Relaxed surfaces of TlSnPm2Li3 (R3m)

Miller indices refer to the conventional cell with roughly a = 4.8 Å, c = 23.7 Å. A slab's termination, or an adsorbate's site, needn't be the most stable one. Unless it was free, the lattice is the bulk crystal's, which may come from another functional.

A (01-12) slab (24 Li, 16 Pm, 8 Sn and 8 Tl atoms), relaxed in r2SCAN with the first 24 atoms held:
56
Lattice="8.3776 0 0 0 9.6261 0 0 0 31.2089" pbc="T T F"
Li 5.532 0 12.567
Li 1.554 2.407 12.642
Li 5.532 4.813 12.567
Li 1.554 7.22 12.642
Sn 0.077 0 13.595
Tl 4.262 2.407 13.594
Sn 0.077 4.813 13.595
Tl 4.262 7.22 13.594
Li 2.931 0 14.599
Li 2.931 4.813 14.599
Pm 1.295 2.407 15.496
Pm 1.295 7.22 15.496
Pm 5.792 0 15.604
Pm 5.792 4.813 15.604
Li 4.149 2.407 16.5
Li 4.149 7.22 16.5
Li 0.172 0 16.574
Li 0.172 4.813 16.574
Tl 2.88 0 17.526
Sn 7.072 2.407 17.527
Tl 2.88 4.813 17.526
Sn 7.072 7.22 17.527
Li 1.548 2.407 18.531
Li 1.548 7.22 18.531
Li 3.39 9.021 8.332
Li 3.012 5.069 8.393
Li 6.321 7.009 8.438
Pm 8.297 0.176 8.52
Li 4.343 2.328 9.314
Li 8.338 4.797 9.277
Sn 1.511 2.474 9.718
Sn 1.434 7.271 9.666
Tl 5.629 9.508 9.848
Tl 5.573 4.784 9.881
Li 4.208 7.204 10.393
Pm 2.725 0.102 11.439
Pm 7.088 2.403 11.516
Pm 2.753 4.745 11.455
Pm 7.159 7.21 11.635
Pm 8.152 0.002 19.508
Pm 4.531 2.361 19.454
Pm 4.533 7.269 19.45
Pm 7.951 4.813 19.558
Li 2.738 4.815 20.282
Li 2.734 0 20.718
Sn 5.636 0 21.415
Tl 1.391 2.524 21.441
Tl 1.391 7.101 21.444
Li 7.048 2.378 21.624
Li 7.046 7.25 21.615
Sn 5.338 4.815 21.712
Li 7.878 4.819 22.817
Li 0.502 9.625 22.79
Pm 4.04 2.045 23.063
Pm 4.041 7.587 23.069
Pm 2.597 4.812 23.252

A (01-12) slab (12 Li, 8 Pm, 4 Sn and 4 Tl atoms), relaxed in r2SCAN with the first 12 atoms held:
28
Lattice="4.813 0 0 0 8.3776 0 0 0 31.1008" pbc="T T F"
Li 2.407 1.554 12.642
Li 0 5.532 12.567
Sn 0 0.077 13.595
Tl 2.407 4.262 13.594
Li 0 2.931 14.599
Pm 2.407 1.295 15.496
Pm 0 5.792 15.604
Li 2.407 4.149 16.5
Li 0 0.172 16.574
Tl 0 2.88 17.526
Sn 2.407 7.072 17.527
Li 2.407 1.548 18.531
Li 2.407 5.576 8.324
Li 0 3.292 8.454
Pm 0 8.317 8.582
Sn 2.407 1.621 9.611
Tl 0 5.61 9.851
Li 2.407 4.258 10.58
Pm 0 2.686 11.541
Pm 2.407 7.163 11.623
Pm 0 0.2 19.543
Pm 2.407 4.259 19.609
Li 2.407 7.105 20.252
Sn 0 5.835 21.376
Tl 2.407 1.31 21.494
Li 0 3.028 21.791
Li 0 0.432 22.667
Pm 2.407 6.769 23.066

A (10-14) slab (12 Li, 8 Pm, 4 Sn and 4 Tl atoms), relaxed in r2SCAN with the first 14 atoms held:
28
Lattice="4.813 0 0 0 9.6617 0 0 0 27.5776" pbc="T T F"
Li 2.407 0.149 11.15
Li 0 2.541 11.166
Li 2.407 4.796 11.279
Pm 2.407 7.42 12.831
Sn 0 0.067 12.906
Tl 0 4.894 12.908
Pm 2.407 2.322 13.018
Li 0 2.546 14.559
Li 2.407 4.939 14.575
Li 0 7.194 14.688
Pm 0 0.156 16.241
Sn 2.407 2.464 16.315
Tl 2.407 7.292 16.318
Pm 0 4.72 16.428
Li 0 7.726 7.262
Li 2.407 0.195 7.534
Li 0 2.204 7.696
Sn 2.407 7.328 9.378
Tl 2.407 2.521 9.497
Pm 0 5.132 9.59
Pm 0 9.441 9.729
Li 0 7.312 18
Li 2.407 9.581 18.01
Li 2.407 5.051 18.066
Tl 0 0.121 19.543
Pm 2.407 2.508 19.635
Sn 0 4.962 19.679
Pm 2.407 7.318 20.008

A (0001) slab (12 Li, 8 Pm, 4 Sn and 4 Tl atoms), relaxed in r2SCAN with the first 14 atoms held:
28
Lattice="4.813 0 0 0 8.3364 0 0 0 31.2866" pbc="T T F"
Li 0 2.779 12.611
Li 2.407 6.947 12.611
Tl 0 0 13.533
Tl 2.407 4.168 13.533
Li 2.407 1.389 14.39
Li 0 5.558 14.39
Pm 0 2.779 15.643
Pm 2.407 6.947 15.643
Sn 2.407 1.389 17.489
Sn 0 5.558 17.489
Li 0 2.779 18.566
Li 2.407 6.947 18.566
Pm 0 0 19.269
Pm 2.407 4.168 19.269
Pm 0 0 8.042
Li 2.407 4.132 8.904
Sn 0 2.657 9.558
Sn 2.407 7.052 9.594
Li 0 8.285 10.892
Pm 0 5.358 11.175
Pm 2.407 1.631 11.293
Li 2.407 1.428 20.24
Li 0 5.485 20.819
Tl 2.407 7.106 21.289
Tl 0 2.674 21.475
Li 2.407 4.672 22.528
Li 0 7.491 22.574
Pm 2.407 1.355 23.05

A (10-11) slab (24 Li, 16 Pm, 8 Sn and 8 Tl atoms), relaxed in r2SCAN with the first 26 atoms held:
56
Lattice="8.3776 0 0 2.7652 9.2204 0 0 0 31.901" pbc="T T F"
Tl 1.415 2.088 12.838
Tl 2.797 6.698 12.838
Li 7.085 2.9 13.335
Li 8.467 7.51 13.335
Pm 4.327 3.727 13.841
Pm 5.71 8.337 13.841
Li 1.466 4.585 14.367
Li 2.849 9.195 14.367
Sn 5.607 0.831 14.89
Sn 6.99 5.441 14.89
Li 2.684 1.707 15.427
Li 4.067 6.318 15.427
Pm 8.208 2.563 15.951
Pm 9.591 7.173 15.951
Tl 2.797 4.186 16.944
Tl 4.18 8.796 16.944
Li 7.085 0.388 17.441
Li 8.467 4.998 17.441
Pm 4.327 1.215 17.947
Pm 5.71 5.825 17.947
Li 1.466 2.073 18.472
Li 2.849 6.683 18.472
Sn 6.99 2.929 18.996
Sn 8.372 7.539 18.996
Li 4.067 3.805 19.532
Li 5.449 8.415 19.532
Pm 8.736 7.314 8.007
Li 7.163 4.167 8.483
Li 6.062 1.306 8.789
Tl 1.537 4.644 8.975
Tl 2.824 9.052 8.956
Pm 2.827 1.644 9.817
Pm 4.321 6.239 9.775
Li 8.366 2.462 10.2
Li 9.901 7.082 10.608
Sn 6.968 8.021 10.682
Sn 5.458 3.345 10.759
Li 2.589 4.242 11.448
Li 3.994 8.845 11.43
Pm 7.946 5.132 11.679
Pm 6.637 0.538 11.782
Pm 9.619 4.849 20.219
Pm 10.89 9.1 20.209
Tl 4.273 6.256 21.094
Tl 2.785 1.672 21.303
Li 8.464 2.481 21.422
Pm 5.725 3.319 21.885
Pm 7.302 7.818 21.902
Li 2.833 4.311 22.836
Li 4.24 8.638 22.771
Sn 6.943 0.54 23.066
Sn 8.263 4.928 23.104
Li 10.339 6.964 23.104
Li 4.306 1.198 23.99
Li 5.605 5.859 24.002
Pm 0.887 2.211 24.151
